Relaxed point defects in Sr3MoO6 (R-3)

Each is one defect in a periodic cell, named by the atoms that it adds and removes. Nearby atoms may have rearranged, and its site needn't be the most stable one. Unless it was free, the lattice is the bulk crystal's, which may come from another functional.

Nb in place of one Mo atom (Mo5NbO36Sr18, atomic moments summing to 0.8 μB), loosely relaxed in r2SCAN:
60
Lattice="4.909 -8.5026 0 -4.909 -8.5026 0 0 0 -11.4488" pbc="T T T"
O -0.99 -12.638 -10.614
O 1.604 -11.554 -10.633
O -0.622 -9.851 -10.629
O 3.37 -8.268 -10.299
O -3.935 -7.27 -10.32
O 0.6 -1.455 -10.337
Sr 0.93 -7.962 -9.996
Sr -2.435 -5.329 -9.993
Sr 1.541 -3.723 -9.975
Mo 0.005 -11.324 -9.565
Sr 3.372 -10.477 -9.158
Sr -0.898 -14.68 -9.109
Sr -2.453 -8.854 -9.091
O -0.948 -6.908 -8.773
O 1.58 -5.9 -8.757
O -0.565 -4.228 -8.784
O 0.647 -12.83 -8.511
O -1.584 -11.14 -8.479
O 0.984 -10.056 -8.498
Mo 0.018 -5.671 -7.644
O 3.846 -9.875 -6.848
O -3.233 -8.779 -6.793
O -0.546 -15.368 -6.733
O 0.587 -7.125 -6.511
O -1.54 -5.444 -6.525
O 0.975 -4.444 -6.512
Sr 0.969 -13.476 -6.221
Sr -2.411 -11.022 -6.167
Sr 1.488 -9.412 -6.161
Nb -0.026 -0.172 -5.722
Sr -1.534 -7.609 -5.325
Sr 2.45 -6.011 -5.25
Sr -0.919 -3.437 -5.247
O -0.946 -12.565 -4.92
O 1.569 -11.532 -4.882
O -0.596 -9.88 -4.904
O 3.204 -8.309 -4.668
O -3.98 -7.049 -4.737
O 0.659 -1.597 -4.587
Mo -0.014 -11.332 -3.777
O -1.019 -6.949 -2.992
O 1.582 -5.883 -2.963
O -0.627 -4.174 -2.951
O -1.565 -11.13 -2.654
O 0.569 -12.789 -2.648
O 0.943 -10.102 -2.643
Sr 2.447 -8.171 -2.354
Sr -3.4 -6.536 -2.363
Sr 0.918 -2.331 -2.275
Mo -0.019 -5.687 -1.903
Sr 2.443 -11.687 -1.472
Sr -0.95 -9.031 -1.475
Sr -1.543 -13.299 -1.449
O -3.377 -8.706 -1.15
O -0.595 -15.553 -1.134
O 3.927 -9.735 -1.102
O 0.594 -7.185 -0.848
O -1.635 -5.474 -0.849
O 0.964 -4.42 -0.81
Mo -0.001 -16.994 0.001

Nb in place of one Mo atom (Mo5NbO36Sr18, charge +1), loosely relaxed in r2SCAN:
60
Lattice="4.909 -8.5026 0 -4.909 -8.5026 0 0 0 -11.4488" pbc="T T T"
O -0.988 -12.583 -10.653
O 1.625 -11.543 -10.58
O -0.611 -9.825 -10.57
O 3.329 -8.291 -10.444
O -3.933 -7.28 -10.36
O 0.587 -1.445 -10.315
Sr 1.523 -3.698 -9.975
Sr 0.912 -7.97 -9.928
Sr -2.456 -5.313 -9.925
Mo -0.017 -11.336 -9.54
Sr -0.96 -14.709 -9.268
Sr 3.355 -10.391 -9.187
Sr -2.48 -8.834 -9.061
O 1.532 -5.854 -8.753
O -0.966 -6.878 -8.749
O -0.595 -4.148 -8.688
O 0.559 -12.883 -8.508
O -1.602 -11.129 -8.472
O 1.016 -10.097 -8.445
Mo -0.001 -5.653 -7.627
O 3.852 -8.505 -7.294
O -0.764 -15.574 -6.945
O -3.234 -8.772 -6.719
O 0.585 -7.119 -6.498
O -1.589 -5.49 -6.505
O 0.929 -4.455 -6.434
Sr 0.908 -13.604 -6.236
Sr -2.406 -11.056 -6.161
Sr 1.491 -9.377 -6.164
Nb -4.774 -8.511 -5.493
Sr -1.467 -7.617 -5.253
Sr 2.399 -6.028 -5.216
Sr -0.971 -3.635 -5.082
O 1.563 -11.573 -5.015
O -0.937 -12.628 -4.945
O -0.569 -9.906 -4.948
O 3.247 -8.353 -4.664
O 0.525 -1.714 -4.702
O -3.872 -7.112 -4.579
Mo 0.026 -11.363 -3.82
O -0.96 -6.969 -2.927
O 1.605 -5.908 -2.931
O -0.638 -4.207 -2.855
O 0.63 -12.795 -2.7
O -1.535 -11.148 -2.723
O 0.985 -10.138 -2.704
Sr 2.471 -8.194 -2.325
Sr -3.313 -6.528 -2.261
Sr 0.942 -2.374 -2.317
Mo 0.024 -5.725 -1.806
Sr -1.499 -13.307 -1.498
Sr -0.907 -9.095 -1.454
Sr 2.454 -11.696 -1.422
O -0.549 -15.564 -1.167
O 3.979 -9.779 -1.153
O -3.342 -8.762 -1.171
O 0.63 -7.22 -0.793
O 1.036 -4.43 -0.796
O -1.565 -5.488 -0.747
Mo -4.881 -8.521 -0.045

Nb in place of one Mo atom (Mo5NbO36Sr18, charge +2, atomic moments summing to 0.9 μB), loosely relaxed in r2SCAN:
60
Lattice="4.909 -8.5026 0 -4.909 -8.5026 0 0 0 -11.4488" pbc="T T T"
O -0.992 -12.566 -10.662
O 1.621 -11.552 -10.585
O -0.61 -9.822 -10.576
O 3.338 -8.292 -10.428
O -3.932 -7.281 -10.358
O 0.588 -1.443 -10.314
Sr 1.515 -3.699 -9.97
Sr 0.916 -7.966 -9.922
Sr -2.452 -5.319 -9.921
Mo -0.027 -11.323 -9.55
Sr -0.971 -14.675 -9.315
Sr 3.35 -10.419 -9.207
Sr -2.474 -8.83 -9.064
O -0.963 -6.88 -8.741
O 1.538 -5.852 -8.739
O -0.597 -4.157 -8.687
O 0.558 -12.882 -8.516
O -1.597 -11.125 -8.473
O 1.018 -10.096 -8.459
Mo -0.002 -5.651 -7.62
O 3.832 -8.47 -7.309
O -0.757 -15.598 -6.976
O -3.284 -8.769 -6.737
O 0.586 -7.117 -6.494
O -1.587 -5.492 -6.495
O 0.923 -4.447 -6.43
Sr 0.922 -13.588 -6.241
Sr -2.407 -11.058 -6.161
Sr 1.45 -9.389 -6.176
Nb -4.758 -8.523 -5.454
Sr -1.457 -7.614 -5.238
Sr 2.377 -6.01 -5.21
Sr -0.971 -3.632 -5.073
O -0.933 -12.633 -4.951
O 1.561 -11.572 -5.019
O -0.579 -9.91 -4.95
O 3.238 -8.343 -4.714
O 0.541 -1.71 -4.667
O -3.87 -7.121 -4.56
Mo 0.027 -11.373 -3.821
O -0.958 -6.966 -2.916
O 1.603 -5.907 -2.931
O -0.637 -4.211 -2.842
O 0.632 -12.797 -2.704
O -1.531 -11.149 -2.727
O 0.992 -10.141 -2.715
Sr 2.478 -8.2 -2.344
Sr 0.953 -2.39 -2.294
Sr -3.307 -6.52 -2.249
Mo 0.031 -5.734 -1.793
Sr -1.494 -13.308 -1.5
Sr -0.896 -9.096 -1.467
Sr 2.446 -11.695 -1.419
O -0.551 -15.57 -1.157
O -3.338 -8.765 -1.167
O 3.976 -9.774 -1.143
O 0.642 -7.224 -0.792
O 1.041 -4.444 -0.789
O -1.559 -5.484 -0.741
Mo -4.861 -8.523 -0.046

Nb in place of one Mo atom (Mo15NbO96Sr48, charge -1), relaxed in r2SCAN:
160
Lattice="9.818 5.6684 7.6325 -9.818 5.6684 7.6325 0 -11.3368 7.6325" pbc="T T T"
Mo 0 0 -0.001
O -1.044 -1.364 4.632
O 1.703 -0.222 4.633
O -0.66 1.587 4.634
O 0.971 -4.443 4.924
O -4.334 1.38 4.925
O 3.363 3.062 4.925
Sr 2.451 -2.469 5.292
Sr -3.363 -0.888 5.291
Sr 0.913 3.355 5.292
Nb 0 0 5.725
Sr -0.913 -3.356 6.158
Sr 3.362 0.888 6.158
Sr -2.451 2.468 6.158
O -3.363 -3.062 6.524
O 4.334 -1.38 6.524
O -0.971 4.443 6.525
O 0.659 -1.587 6.816
O -1.704 0.222 6.817
O 1.044 1.363 6.818
Mo -4.909 -2.836 7.639
Mo 4.91 -2.833 7.639
Mo -0.002 5.668 7.639
O -0.991 -6.949 8.472
O 1.607 -5.879 8.465
O -0.625 -4.178 8.484
O -5.894 1.547 8.465
O 3.931 1.548 8.484
O -3.306 2.629 8.484
O 6.512 2.615 8.471
O -5.522 4.332 8.471
O 4.286 4.33 8.465
O 0.966 -10.1 8.746
O -9.23 4.213 8.746
O 8.264 5.886 8.747
O -4.328 -4.293 8.773
O 3.368 -2.62 8.775
O -3.953 -1.606 8.774
O 5.882 -1.601 8.773
O 0.585 4.226 8.775
O -1.554 5.895 8.773
Sr 2.456 -8.15 9.104
Sr -3.382 -6.552 9.101
Sr 0.924 -2.293 9.088
Sr -2.448 0.346 9.089
Sr 7.365 0.346 9.101
Sr -8.286 1.947 9.104
Sr 1.524 1.946 9.089
Sr -3.982 6.205 9.1
Sr 5.83 6.201 9.103
Mo 0 -5.669 9.541
Mo -4.909 2.834 9.541
Mo 4.909 2.834 9.541
Sr -0.924 -9.044 9.994
Sr 3.382 -4.786 9.981
Sr -2.456 -3.187 9.978
Sr -5.836 -0.537 9.981
Sr 3.988 -0.533 9.979
Sr -1.533 3.721 9.978
Sr 8.293 3.721 9.993
Sr -7.37 5.322 9.993
Sr 2.453 5.323 9.981
O -3.368 -8.718 10.306
O 4.328 -7.044 10.309
O -0.966 -1.237 10.336
O -8.264 -0.227 10.309
O 1.554 -0.218 10.335
O 9.232 1.442 10.306
O -0.588 1.455 10.336
O -5.865 7.274 10.307
O 3.936 7.269 10.309
O 0.625 -7.159 10.598
O -1.607 -5.459 10.617
O 0.991 -4.388 10.61
O -4.297 1.336 10.611
O 5.531 1.338 10.617
O -6.512 3.039 10.598
O 3.305 3.053 10.611
O -3.924 4.121 10.616
O 5.887 4.12 10.598
Mo 0 0 11.45
O -5.898 -4.117 12.292
O 3.919 -4.115 12.29
O -3.304 -3.053 12.29
O 6.514 -3.05 12.293
O -5.523 -1.336 12.29
O 4.295 -1.335 12.29
O -0.991 4.387 12.29
O 1.604 5.451 12.29
O -0.616 7.167 12.293
O -3.95 -7.267 12.566
O 5.877 -7.263 12.572
O -9.229 -1.459 12.572
O 0.588 -1.454 12.587
O -1.553 0.217 12.587
O 8.267 0.213 12.565
O 0.965 1.236 12.587
O -4.318 7.052 12.565
O 3.351 8.721 12.572
Sr -2.448 -5.326 12.921
Sr 7.368 -5.323 12.916
Sr -8.293 -3.72 12.916
Sr 1.521 -3.724 12.915
Sr -3.984 0.544 12.915
Sr 5.836 0.542 12.92
Sr 2.464 3.178 12.916
Sr -3.387 4.782 12.92
Sr 0.925 9.042 12.916
Mo -4.909 -2.834 13.357
Mo 4.909 -2.834 13.357
Mo 0 5.668 13.357
Sr -5.834 -6.213 13.799
Sr 3.982 -6.211 13.794
Sr -1.525 -1.949 13.799
Sr 8.297 -1.945 13.799
Sr -7.37 -0.343 13.794
Sr 2.45 -0.346 13.798
Sr -0.926 2.295 13.799
Sr 3.387 6.554 13.794
Sr -2.464 8.158 13.799
O -8.265 -5.886 14.127
O 1.551 -5.881 14.149
O -0.589 -4.209 14.142
O 9.23 -4.215 14.127
O -5.869 1.598 14.149
O 3.941 1.594 14.142
O -3.351 2.615 14.142
O 4.318 4.284 14.149
O -0.965 10.1 14.128
O -4.295 -4.333 14.424
O 5.523 -4.334 14.424
O -6.514 -2.616 14.425
O 3.303 -2.618 14.421
O -3.92 -1.552 14.422
O 5.899 -1.553 14.424
O 0.616 4.17 14.421
O -1.605 5.886 14.424
O 0.991 6.949 14.425
O -0.987 -1.282 16.106
O 1.604 -0.214 16.106
O -0.617 1.496 16.106
O 0.961 -4.426 16.403
O -4.314 1.38 16.402
O 3.353 3.046 16.403
Sr 2.455 -2.487 16.729
Sr -3.381 -0.883 16.729
Sr 0.926 3.369 16.729
Mo 0 0 17.173
Sr -0.927 -3.37 17.618
Sr 3.381 0.883 17.618
Sr -2.456 2.487 17.617
O -3.353 -3.046 17.944
O 4.314 -1.381 17.944
O -0.961 4.426 17.944
O 0.617 -1.496 18.241
O -1.604 0.214 18.241
O 0.987 1.282 18.241
Mo -4.91 -2.833 19.076
Mo 4.908 -2.836 19.075
Mo 0.002 5.668 19.075

Ag in place of one Sr atom (AgMo6O36Sr17, charge +1), loosely relaxed in r2SCAN:
60
Lattice="4.909 -8.5026 0 -4.909 -8.5026 0 0 0 -11.4488" pbc="T T T"
O 1.516 -11.59 -10.598
O -0.587 -9.819 -10.621
O -1.061 -12.726 -10.39
O 3.351 -8.393 -10.442
O -3.899 -7.308 -10.433
O 0.611 -1.464 -10.335
Sr 1.061 -7.826 -10.01
Sr -2.554 -5.358 -9.98
Sr 1.458 -3.708 -9.99
Mo -0.001 -11.186 -9.55
Sr 3.45 -10.416 -9.094
Sr -2.519 -8.795 -9.11
O -0.891 -6.891 -8.809
O 1.67 -5.837 -8.762
O -0.624 -4.239 -8.774
Ag -1.171 -13.967 -8.685
O 0.556 -12.935 -8.45
O -1.578 -11.021 -8.469
O 1.028 -10.147 -8.419
Mo -0.047 -5.662 -7.615
O -0.935 -15.038 -7.036
O -3.38 -8.738 -6.778
O 3.947 -9.786 -6.745
O 0.556 -7.113 -6.522
O -1.566 -5.473 -6.52
O 0.925 -4.406 -6.534
Sr 0.862 -13.65 -6.164
Sr -2.373 -11.035 -6.194
Sr 1.526 -9.379 -6.111
Mo 0.069 -0.215 -5.57
Sr -1.512 -7.632 -5.266
Sr 2.399 -5.96 -5.27
Sr -0.963 -3.465 -5.216
O -0.98 -12.554 -4.909
O 1.549 -11.566 -4.946
O -0.604 -9.88 -4.918
O 3.348 -8.235 -4.742
O -3.985 -7.248 -4.732
O 0.652 -1.588 -4.571
Mo 0.005 -11.363 -3.77
O -0.973 -6.944 -3.002
O -0.589 -4.181 -2.95
O 1.631 -5.878 -2.924
O 0.611 -12.808 -2.671
O 0.992 -10.107 -2.702
O -1.501 -11.156 -2.612
Sr 2.488 -8.174 -2.355
Sr -3.362 -6.577 -2.348
Sr 0.972 -2.362 -2.213
Mo 0.02 -5.687 -1.888
Sr 2.491 -11.682 -1.465
Sr -0.927 -9.01 -1.519
Sr -1.489 -13.324 -1.35
O -0.571 -15.562 -1.204
O 3.976 -9.762 -1.214
O -3.338 -8.744 -1.199
O 0.626 -7.205 -0.854
O -1.584 -5.47 -0.826
O 1.003 -4.428 -0.793
Mo -0.01 -16.963 -0.012

Ag in place of one Sr atom (AgMo6O36Sr17, charge +3), loosely relaxed in r2SCAN:
60
Lattice="4.909 -8.5026 0 -4.909 -8.5026 0 0 0 -11.4488" pbc="T T T"
O -1.027 -12.031 -10.999
O 1.647 -11.499 -10.617
O 0.644 -1.456 -10.355
O -0.299 -9.496 -10.311
O -3.978 -7.226 -10.294
O 3.451 -8.224 -10.151
Sr 1.124 -7.5 -10.069
Sr -2.487 -5.311 -10.05
Sr 1.681 -3.804 -9.886
Mo -0.019 -11.22 -9.697
Ag -0.762 -14.937 -9.464
Sr 3.414 -10.512 -9.157
Sr -2.443 -8.769 -9.067
O 0.212 -13.262 -8.99
O -0.896 -6.824 -8.769
O 2.373 -5.863 -8.752
O -0.505 -4.286 -8.77
O -1.561 -11.031 -8.526
O 1.118 -10.911 -8.149
Mo -0.31 -5.612 -7.448
O 3.904 -9.937 -6.788
Sr 0.723 -13.021 -6.682
O -3.448 -8.779 -6.742
O 0.465 -7.064 -6.542
O -1.807 -5.423 -6.48
O 0.803 -4.443 -6.485
Sr 1.378 -9.411 -6.256
Sr -2.465 -11.051 -6.238
O 0.138 -15.284 -5.777
Mo -0.082 -0.325 -5.687
Sr 2.457 -5.97 -5.378
Sr -1.631 -7.656 -5.177
Sr -1.063 -3.473 -5.076
O -1.004 -12.522 -5.011
O 1.507 -11.476 -4.958
O -0.67 -9.866 -4.998
O 3.199 -8.309 -4.892
O -4.105 -7.249 -4.54
O 0.529 -1.561 -4.516
Mo -0.052 -11.326 -3.823
O 1.539 -5.873 -3.085
O -1.05 -6.98 -2.951
O -0.622 -4.148 -2.874
O 0.543 -12.78 -2.733
O -1.582 -11.111 -2.708
O 0.929 -10.088 -2.716
Sr 2.446 -8.162 -2.479
Sr -3.372 -6.5 -2.278
Sr 0.962 -2.438 -2.181
Mo -0.005 -5.723 -1.908
Sr -1.553 -13.352 -1.541
Sr 2.382 -11.693 -1.482
Sr -0.864 -9.133 -1.337
O -0.599 -15.623 -1.122
O -3.33 -8.713 -1.084
O 3.886 -9.75 -1.048
O 0.683 -7.242 -0.953
O -1.608 -5.496 -0.837
O 1.005 -4.541 -0.766
Mo 0.031 -0.082 -0.073

Ag in place of one Sr atom (AgMo6O36Sr17, charge +2, atomic moments summing to 0.9 μB), loosely relaxed in r2SCAN:
60
Lattice="4.909 -8.5026 0 -4.909 -8.5026 0 0 0 -11.4488" pbc="T T T"
O -1.037 -12.276 -10.889
O 1.618 -11.533 -10.59
O -0.42 -9.632 -10.433
O 0.593 -1.464 -10.376
O -3.985 -7.242 -10.33
O 3.401 -8.229 -10.192
Sr 1.033 -7.698 -10.1
Sr -2.478 -5.339 -9.965
Sr 1.582 -3.749 -9.961
Mo -0.056 -11.306 -9.657
Ag -0.87 -14.855 -9.394
Sr 3.375 -10.499 -9.155
Sr -2.465 -8.795 -9.112
O 0.236 -13.202 -8.845
O -0.885 -6.897 -8.772
O -0.539 -4.228 -8.786
O 1.68 -5.846 -8.655
O -1.633 -11.053 -8.548
O 1.05 -10.79 -8.146
Mo 0.035 -5.648 -7.632
O 3.909 -9.905 -6.796
O -3.431 -8.775 -6.761
Sr 0.94 -13.059 -6.605
O -1.591 -5.424 -6.573
O 0.572 -7.093 -6.466
O 0.939 -4.406 -6.453
Sr -2.39 -11.031 -6.231
Sr 1.426 -9.392 -6.193
O 0.158 -15.278 -5.792
Mo -0.045 -0.327 -5.687
Sr -1.56 -7.545 -5.302
Sr 2.496 -5.945 -5.305
Sr -0.96 -3.553 -5.166
O -0.908 -12.514 -5.028
O 1.58 -11.453 -4.886
O -0.627 -9.841 -4.943
O 3.263 -8.303 -4.843
O -4.046 -7.234 -4.571
O 0.579 -1.575 -4.543
Mo -0.021 -11.316 -3.812
O 1.543 -5.871 -3.064
O -1.059 -6.942 -2.983
O -0.641 -4.145 -2.887
O 0.547 -12.78 -2.702
O -1.587 -11.123 -2.712
O 0.928 -10.086 -2.663
Sr 2.43 -8.165 -2.461
Sr -3.381 -6.499 -2.279
Sr 0.933 -2.393 -2.195
Mo -0.029 -5.698 -1.915
Sr -1.563 -13.338 -1.542
Sr 2.383 -11.694 -1.457
Sr -0.92 -9.078 -1.425
O -0.626 -15.606 -1.161
O 3.864 -9.736 -1.075
O -3.369 -8.702 -1.092
O 0.651 -7.223 -0.948
O -1.608 -5.497 -0.812
O 0.99 -4.489 -0.806
Mo -0.023 -0.039 -0.054

Ag in place of one Sr atom (AgMo16O96Sr47, charge -1), loosely relaxed in r2SCAN:
160
Lattice="9.818 5.6684 7.6325 -9.818 5.6684 7.6325 0 -11.3368 7.6325" pbc="T T T"
O -0.978 -1.308 4.688
O 1.614 -0.212 4.665
O -0.631 1.457 4.694
O 0.975 -4.426 4.948
O 3.326 3.069 4.924
O -4.324 1.381 4.963
Sr 0.87 3.37 5.19
Sr 2.465 -2.476 5.29
Sr -3.37 -0.88 5.294
Mo 0.004 -0.007 5.741
Sr -0.907 -3.385 6.211
Sr 3.373 0.909 6.166
Sr -2.454 2.481 6.153
O -3.35 -3.047 6.511
O 4.329 -1.359 6.507
O -0.967 4.434 6.504
O 0.644 -1.497 6.806
O -1.603 0.204 6.822
O 0.993 1.295 6.798
Mo -0.009 -11.296 7.63
Mo -4.896 -2.833 7.643
Mo 4.918 -2.811 7.636
O -0.959 -6.676 8.304
O 1.652 -5.829 8.493
O -0.61 -4.022 8.532
O -5.89 1.56 8.476
O 3.934 1.575 8.477
O -3.303 2.629 8.476
O 6.527 2.63 8.481
O -5.524 4.342 8.482
O 4.315 4.359 8.485
O 0.97 -10.11 8.721
O -9.224 4.212 8.734
O 8.275 5.876 8.728
O -4.304 -4.289 8.757
O 3.382 -2.585 8.768
O -3.941 -1.586 8.766
O 5.892 -1.578 8.762
O 0.592 4.236 8.77
O -1.553 5.898 8.751
Sr 2.357 -8.138 9.121
Sr -3.301 -6.592 9.128
Sr 0.947 -2.255 9.13
Sr -2.444 0.366 9.115
Sr 7.385 0.365 9.107
Sr -8.286 1.961 9.089
Sr 1.534 1.971 9.095
Sr -3.994 6.222 9.102
Sr 5.894 6.254 9.118
Mo -0.008 -5.619 9.524
Mo -4.909 2.847 9.543
Mo 4.928 2.859 9.547
Sr 3.389 -4.757 9.982
Sr -2.451 -3.154 9.993
Sr -5.829 -0.53 9.99
Sr 4.002 -0.513 9.99
Sr -1.526 3.74 9.981
Sr 8.323 3.752 9.991
Sr -7.398 5.333 9.977
Sr 2.467 5.34 9.983
Ag -0.987 -9.167 10.177
O 4.305 -7.042 10.307
O -0.959 -1.196 10.348
O -8.256 -0.207 10.313
O -0.578 1.485 10.336
O 9.247 1.467 10.322
O -5.894 7.282 10.31
O 3.959 7.277 10.323
O -3.344 -8.706 10.368
O 1.568 -0.172 10.351
O 0.533 -7.135 10.544
O -1.608 -5.41 10.608
O 1.021 -4.338 10.614
O -4.293 1.348 10.616
O 5.535 1.353 10.619
O -6.512 3.059 10.61
O 3.316 3.069 10.612
O -3.916 4.13 10.61
O 5.917 4.132 10.614
Mo 4.884 -8.489 11.432
Mo -4.893 -8.493 11.458
Mo -9.805 0.012 11.452
Mo 0.006 0.032 11.467
O -5.886 -4.1 12.289
O 3.921 -4.116 12.304
O -3.301 -3.03 12.307
O 6.506 -3.048 12.28
O -5.526 -1.319 12.303
O 4.299 -1.325 12.297
O -0.988 4.398 12.29
O 1.606 5.46 12.286
O -0.618 7.173 12.283
O -3.948 -7.254 12.605
O 5.848 -7.257 12.569
O -9.214 -1.444 12.571
O 0.595 -1.43 12.586
O -1.547 0.247 12.597
O 8.273 0.222 12.564
O 0.966 1.262 12.607
O -4.339 7.065 12.568
O 3.357 8.729 12.58
Sr -2.451 -5.31 12.915
Sr 7.364 -5.327 12.908
Sr -8.28 -3.718 12.909
Sr 1.525 -3.711 12.912
Sr 5.842 0.54 12.932
Sr -3.98 0.556 12.927
Sr 2.471 3.195 12.922
Sr -3.382 4.804 12.915
Sr 0.918 9.064 12.926
Mo -4.912 -2.82 13.373
Mo 4.912 -2.832 13.365
Mo 0.002 5.683 13.355
Sr -5.843 -6.198 13.808
Sr 3.975 -6.205 13.808
Sr 8.3 -1.964 13.779
Sr -1.524 -1.932 13.798
Sr -7.367 -0.333 13.823
Sr 2.459 -0.335 13.803
Sr -0.924 2.322 13.81
Sr 3.386 6.564 13.797
Sr -2.464 8.177 13.791
O -8.26 -5.876 14.114
O 1.539 -5.9 14.114
O -0.588 -4.205 14.137
O 9.235 -4.217 14.077
O -5.865 1.618 14.146
O 3.95 1.608 14.142
O -3.352 2.642 14.133
O 4.33 4.294 14.148
O -0.974 10.106 14.118
O -4.293 -4.319 14.431
O 5.529 -4.328 14.429
O -6.51 -2.607 14.439
O 3.303 -2.608 14.426
O 5.907 -1.563 14.434
O -3.915 -1.532 14.43
O 0.621 4.186 14.427
O -1.604 5.9 14.423
O 0.991 6.959 14.419
Mo 0.005 -5.668 15.252
O -0.989 -1.274 16.104
O 1.612 -0.212 16.107
O -0.609 1.506 16.107
O 0.975 -4.423 16.376
O -4.304 1.4 16.389
O 3.369 3.052 16.408
Sr 2.478 -2.477 16.741
Sr -3.386 -0.879 16.732
Sr 0.934 3.378 16.733
Mo 0.007 0.006 17.174
Sr -0.923 -3.365 17.605
Sr 3.405 0.882 17.615
Sr -2.446 2.502 17.613
O -3.366 -3.04 17.95
O -0.951 4.442 17.95
O 4.346 -1.37 17.957
O 0.618 -1.494 18.234
O -1.601 0.224 18.235
O 1 1.285 18.236

Ag in place of one Sr atom (AgMo16O96Sr47, atomic moments summing to 0.9 μB), loosely relaxed in r2SCAN:
160
Lattice="9.818 5.6684 7.6325 -9.818 5.6684 7.6325 0 -11.3368 7.6325" pbc="T T T"
Mo -4.867 2.835 3.828
O -0.627 1.436 4.645
O -0.969 -1.319 4.687
O 1.627 -0.22 4.667
O 3.339 3.068 4.916
O 0.988 -4.434 4.957
O -4.321 1.381 4.976
Sr 0.874 3.366 5.162
Sr 2.474 -2.483 5.297
Sr -3.363 -0.887 5.296
Mo 0.009 0.001 5.727
Sr -2.433 2.478 6.143
Sr -0.904 -3.368 6.17
Sr 3.379 0.906 6.167
O -3.342 -3.055 6.514
O 4.333 -1.369 6.521
O -0.95 4.425 6.5
O 0.645 -1.495 6.814
O -1.592 0.21 6.807
O 0.989 1.307 6.777
Mo -4.891 -2.842 7.644
Mo 4.926 -2.821 7.643
Mo 0.02 5.656 7.622
O -0.975 -6.71 8.275
O 1.645 -5.872 8.526
O -0.581 -4.068 8.511
O -5.887 1.558 8.481
O 3.953 1.582 8.473
O -3.299 2.626 8.472
O 6.554 2.638 8.493
O -5.524 4.344 8.481
O 4.336 4.364 8.493
O 0.987 -10.057 8.744
O -9.209 4.241 8.737
O -4.294 -4.303 8.758
O 3.385 -2.602 8.785
O -3.932 -1.595 8.769
O 5.897 -1.587 8.766
O 0.606 4.228 8.775
O -1.537 5.886 8.751
O 8.375 6.037 8.905
Sr 2.436 -8.14 9.123
Sr -3.312 -6.619 9.115
Sr 0.964 -2.259 9.129
Sr -2.435 0.357 9.106
Sr 7.394 0.362 9.117
Sr -8.27 1.959 9.098
Sr 1.546 1.962 9.085
Sr -3.973 6.215 9.098
Sr 5.924 6.261 9.125
Mo -0.039 -5.622 9.467
Mo -4.898 2.844 9.542
Mo 4.941 2.862 9.552
Ag -0.721 -9.187 9.953
Sr 3.413 -4.768 9.999
Sr -2.463 -3.16 9.994
Sr -5.818 -0.532 9.992
Sr 4.011 -0.515 9.99
Sr -1.518 3.732 9.981
Sr 8.332 3.763 10.007
Sr -7.362 5.34 9.998
Sr 2.483 5.338 9.987
O 4.337 -7.037 10.319
O -0.946 -1.22 10.335
O -8.249 -0.207 10.314
O 1.576 -0.187 10.337
O -0.567 1.47 10.329
O 9.26 1.474 10.328
O -5.863 7.275 10.314
O 3.993 7.271 10.321
O -3.302 -8.711 10.397
O 0.412 -7.373 10.458
O -1.591 -5.44 10.584
O -4.282 1.348 10.614
O 5.544 1.353 10.619
O -6.505 3.064 10.613
O 3.33 3.066 10.615
O -3.909 4.128 10.609
O 5.935 4.136 10.618
O 1.006 -4.479 10.653
Mo 4.908 -8.495 11.442
Mo -9.793 0.014 11.45
Mo 0.015 0.019 11.459
O -5.886 -4.11 12.295
O 3.928 -4.128 12.311
O 6.509 -3.058 12.268
O -3.294 -3.043 12.299
O -5.523 -1.329 12.305
O 4.303 -1.339 12.298
O -0.982 4.404 12.291
O 1.607 5.466 12.291
O -0.614 7.19 12.299
O -3.938 -7.26 12.614
O 5.871 -7.267 12.585
O -9.203 -1.445 12.576
O 0.605 -1.447 12.575
O -1.537 0.233 12.589
O 8.28 0.224 12.561
O 0.975 1.246 12.599
O -4.33 7.057 12.579
O 3.355 8.732 12.574
Sr -2.433 -5.321 12.915
Sr 7.34 -5.318 12.886
Sr -8.263 -3.691 12.898
Sr 1.538 -3.723 12.933
Sr -3.976 0.548 12.924
Sr 5.847 0.538 12.93
Sr 2.477 3.192 12.922
Sr -3.381 4.791 12.918
Sr 0.929 9.036 12.924
Mo -4.9 -2.827 13.37
Mo 4.916 -2.838 13.366
Mo 0.007 5.677 13.36
Sr 8.293 -1.97 13.736
Sr -5.81 -6.206 13.801
Sr 3.989 -6.215 13.82
Sr -1.51 -1.942 13.801
Sr -7.36 -0.343 13.832
Sr 2.462 -0.348 13.808
Sr -0.913 2.312 13.808
Sr 3.389 6.565 13.806
Sr -2.476 8.149 13.801
O 1.55 -5.915 14.11
O -0.577 -4.215 14.138
O 9.237 -4.239 14.097
O 3.955 1.599 14.145
O -3.345 2.629 14.139
O -8.257 -5.857 14.159
O -5.862 1.607 14.157
O 4.337 4.286 14.152
O -1.026 10.132 14.236
O -4.277 -4.325 14.427
O 5.551 -4.333 14.43
O -6.502 -2.617 14.437
O 3.318 -2.616 14.435
O 5.918 -1.57 14.425
O -3.905 -1.544 14.429
O 0.627 4.187 14.43
O -1.599 5.893 14.428
O 0.991 6.97 14.426
Mo -9.798 -5.652 15.231
O -0.972 -1.28 16.111
O 1.623 -0.223 16.119
O -0.594 1.498 16.108
O 0.994 -4.432 16.371
O -4.296 1.389 16.395
O 3.379 3.045 16.413
Sr -3.369 -0.883 16.732
Sr 0.946 3.376 16.737
Sr 2.488 -2.486 16.753
Mo 0.018 0 17.175
Sr -0.907 -3.379 17.604
Sr 3.414 0.875 17.62
Sr -2.436 2.495 17.604
O -3.348 -3.045 17.959
O 4.365 -1.382 17.957
O -0.941 4.438 17.959
O -1.591 0.22 18.239
O 1.008 1.283 18.243
O 0.622 -1.499 18.254
